Relaxed structures from a DFT study of O on C's site in a stack of amorphous HfO2 between Ti3AlC(001) electrodes

They can include metastable forms and reference structures, such as a clean host or a free molecule. Learned potentials proposed many of the starting structures, and made any amorphous part.

A periodic cell (Al24C15Hf63O127Ti56, net moment 1 μB), relaxed in r2SCAN:
285
Lattice="11.7866 0 0 0 11.7866 0 0.6227 -0.4848 26.7096" pbc="T T T"
Al 10.187 2.448 0.035
Ti 1.812 8.122 0.012
Al 7.432 11.072 0.012
Al 4.379 2.127 0.078
Al 1.634 10.85 0.075
Al 7.402 5.129 0.243
Al 4.539 7.975 0.178
Ti 0.058 6.655 1.817
Ti 8.941 9.584 1.77
Ti 5.937 0.701 1.944
Ti 8.925 0.797 1.932
Ti 0.054 3.695 1.936
Ti 2.975 3.663 1.873
Ti 8.973 6.698 1.949
C 1.532 2.181 1.999
C 4.48 5.116 2.041
C 10.366 5.178 1.962
Ti 2.967 6.539 2.034
C 7.462 8.098 1.968
Ti 0.092 9.583 1.992
Ti 5.992 9.564 1.993
C 4.476 10.996 1.995
C 10.381 11.056 1.996
Ti 2.988 0.667 2.074
C 7.406 2.204 2.068
Ti 8.876 3.708 2.133
C 1.546 8.076 2.084
Ti 0.071 0.718 2.222
Ti 5.912 3.62 2.157
Ti 5.982 6.601 2.211
Ti 3.067 9.49 2.225
Ti 7.392 2.043 4.14
Al 4.472 2.154 4.11
Al 10.351 2.229 4.099
Ti 1.591 2.334 4.077
Ti 4.332 5.026 4.124
Al 1.516 5.117 4.103
Al 7.467 5.121 4.1
Ti 10.523 5.232 4.068
Ti 1.435 7.917 4.128
Al 4.503 8.052 4.103
Al 10.392 8.114 4.052
Ti 7.536 8.261 4.052
Al 1.522 11.014 4.11
Al 7.435 11.049 4.086
Ti 10.221 10.994 4.088
Ti 4.64 11.076 4.091
Ti 11.782 0.786 6.048
Ti 5.968 6.596 5.967
Ti 8.927 6.656 6.046
Ti 3.054 9.518 6.015
Ti 3.008 0.702 6.135
C 1.532 2.182 6.11
Ti 8.947 3.629 6.136
C 10.385 5.166 6.135
C 7.412 8.097 6.115
Ti 11.822 9.557 6.109
C 7.407 2.18 6.214
Ti 5.95 3.63 6.15
C 4.495 5.111 6.214
Ti 2.986 6.543 6.202
C 1.553 8.094 6.196
O 4.47 11.003 6.178
C 10.362 11.064 6.163
Ti 5.918 0.705 6.345
Ti 3.078 3.571 6.344
Ti 11.887 3.706 6.306
Ti 5.988 9.598 6.265
Ti 8.848 9.616 6.3
Ti 8.858 0.712 6.361
Ti 11.876 6.62 6.391
Al 7.453 5.204 7.939
Al 4.572 7.911 7.975
Al 10.297 8.099 8.049
Al 1.469 11.075 7.952
Al 1.69 5.103 8.1
Al 4.429 1.998 8.228
Ti 1.519 2.055 8.161
Al 10.384 2.238 8.212
Ti 10.17 5.216 8.199
Ti 7.423 7.91 8.199
Ti 1.805 8.473 8.203
Al 7.322 11.101 8.248
Ti 7.401 2.428 8.289
Ti 4.854 5.047 8.309
Ti 4.166 10.879 8.305
Ti 10.406 10.938 8.273
O 4.085 1.144 9.93
O 1.637 5.3 9.918
Hf 11.932 6.917 9.935
O 6.738 11.202 9.97
O 1.277 2.259 10.09
O 10.54 2.632 10.056
O 10.663 5.319 10.1
O 4.203 10.096 10.127
Hf 3.388 6.568 10.215
O 7.41 8.097 10.239
O 10.208 10.79 10.243
O 7.321 2.415 10.284
O 4.735 4.963 10.614
O 1.872 8.063 10.585
Hf 6.553 6.154 10.786
Hf 9.338 8.969 10.772
O 1.35 -0.193 10.943
Hf 11.253 0.7 10.86
Hf 0.269 3.956 10.862
Hf 5.949 1.028 11.007
Hf 5.954 9.538 11.06
O 4.992 7.548 11.154
Hf 2.485 9.969 11.174
O 8.283 5.24 11.413
O 10.932 7.926 11.411
Hf 2.686 1.596 11.452
Hf 8.706 3.155 11.652
O 9.537 1.335 11.83
O 0.399 5.866 11.989
O 8.089 10.092 12.021
O 4.539 2.428 12.101
O 2.155 3.6 12.134
O 5.396 11.18 12.168
O 10.575 3.961 12.386
Hf 10.058 6.06 12.434
O 8.735 7.647 12.507
O 0.789 1.618 12.581
O 3.081 6.327 12.582
O 2.974 -0.047 12.738
O 7.139 1.071 12.662
Hf 4.124 4.313 12.678
O 3.678 9.209 12.738
O 10.986 11.398 12.684
O 1.126 9.537 12.824
O 6.186 8.686 12.915
Hf 8.961 -0.146 13.028
O 5.752 5.665 12.983
Hf 1.118 7.509 12.973
O 7.583 3.489 13.268
Hf 4.612 7.529 13.456
Hf 1.018 11.473 13.537
Hf 7.885 8.731 13.933
O 11.186 7.058 13.992
Hf 4.577 10.831 13.981
Hf 1.046 3.096 14.054
O 9.546 9.956 14.25
O 9.136 5.55 14.339
Hf 6.778 1.89 14.488
O 2.972 4.008 14.492
O 8.703 1.038 14.624
Hf 7.046 5.029 14.587
O 6.823 10.602 14.563
O 5.432 3.531 14.689
O 4.844 0.978 14.756
O 11.243 2.309 14.79
O 2.043 7.598 14.767
O 6.897 7.208 14.938
O 2.059 1.572 15.011
O 4.645 8.968 15.145
O 2.724 10.736 15.203
O 0.713 4.94 15.266
O 4.326 6.51 15.326
O 11.994 11.129 15.354
Hf 10.665 5.905 15.656
Hf 3.82 2.541 15.771
O 7.954 3.236 15.757
Hf 2.561 5.687 15.882
Hf 10.589 9.812 15.942
Hf 9.816 1.986 16.03
Hf 2.821 8.896 16.117
O 8.595 8.983 16.337
Hf 7.554 10.838 16.422
O 9.561 -0.272 16.544
O 6.794 0.925 16.468
O 10.245 4.011 16.598
O 6.62 5.263 16.637
O 11.122 7.845 16.63
Hf 5.788 7.512 16.677
Hf 1.67 0.087 16.811
O 3.48 4.327 16.991
O 9.185 6.281 17.034
O 6.161 9.659 17.238
O 2.008 7.098 17.346
O 1.365 9.824 17.286
O 11.522 1.059 17.367
O 2.253 2.066 17.431
Hf 8.403 4.441 17.403
O 4.925 2.384 17.592
O 3.657 -0.184 17.674
O 3.959 8.697 17.844
O 8.963 1.931 18.007
O 4.74 6.379 17.966
Hf 9.106 8.004 18.122
O 10.442 9.769 18.136
O 7.126 7.403 18.28
Hf 6.9 1.503 18.364
Hf 5.025 4.412 18.406
Hf 0.471 8.353 18.399
O 7.867 11.429 18.497
Hf 9.906 0.03 18.593
Hf 0.564 2.437 18.716
O 6.994 3.539 18.697
Hf 4.939 10.335 18.718
O 1.644 0.307 19.139
Hf 3.522 1.468 19.052
O 11.805 4.301 19.093
O 8.943 4.972 19.305
Hf 3.328 7.122 19.274
O 10.718 7.251 19.378
O 5.439 0.504 19.492
O 10.87 1.565 19.824
O 3.527 5.191 19.79
O 1.473 7.438 19.894
O 2.046 2.748 20.006
O 8.503 8.567 19.996
O 4.797 2.988 20.099
O 6.083 5.355 20.124
O 0.47 9.697 20.061
Hf 10.669 5.339 20.238
O 6.203 9.586 20.187
Hf 6.741 7.389 20.296
O 3.575 9.981 20.273
O 9.372 -0.364 20.647
O 7.653 1.927 20.739
Hf 7.651 4.093 20.673
O 4.691 7.623 20.692
Hf 1.853 10.986 20.935
O 3.452 0.882 21.119
Hf 9.625 1.54 21.337
O 9.669 3.688 21.434
O 8.073 6.125 21.427
Hf 8.03 10.017 21.36
Hf 11.625 8.348 21.495
Hf 5.365 1.526 21.583
Hf 4.523 4.793 21.55
O 0.834 0.746 21.813
O 11.31 6.23 21.912
Hf 4.827 9.463 21.931
Hf 1.913 2.45 21.984
O 6.178 11.317 22.072
O 6.27 3.497 22.212
O 6.869 8.403 22.265
O 9.825 8.882 22.267
O 3.732 3.143 22.502
O 0.577 3.841 22.605
O 3.05 5.647 22.629
O 1.367 7.711 22.567
O 0.65 10.106 22.603
O 5.665 6.042 22.837
O 3.201 10.561 22.761
O 10.512 1.665 23.094
Hf 7.516 6.612 23.299
O 8.358 10.697 23.282
Hf 1.117 5.824 23.41
O 4.024 8.262 23.362
Hf 10.409 3.814 23.564
O 5.129 1.344 23.657
O 8.409 4.636 23.663
Hf 12.083 0.217 23.774
O 2.17 1.525 23.893
Hf 2.075 9.018 23.924
Hf 6.883 -0.088 24.182
Hf 6.843 3.513 24.283
Hf 4.155 6.438 24.297
Hf 9.678 9.267 24.29
Hf 3.654 -0.028 24.595
O 7.715 1.754 24.598
O 4.987 4.442 24.65
O 11.29 5.31 24.588
O 5.3 10.529 24.583
Hf 3.555 2.985 24.717
O 8.437 7.685 24.687
O 11.378 8.255 24.747
O 10.693 10.929 24.683
O 2.195 7.088 24.81
O 2.234 4.526 24.86
O 1.733 10.89 24.908
O 10.336 3.084 25.367
O 11.956 1.028 25.681
Ti 10.919 4.683 26.547
Al 11.223 7.771 26.522
Ti 7.893 7.475 26.592
Ti 5.135 10.263 26.612
Ti 1.827 1.512 26.669
Ti 7.94 1.806 26.695
Al 2.096 4.604 26.703
Ti 5.388 4.7 26.679
Ti 11.13 10.992 26.655
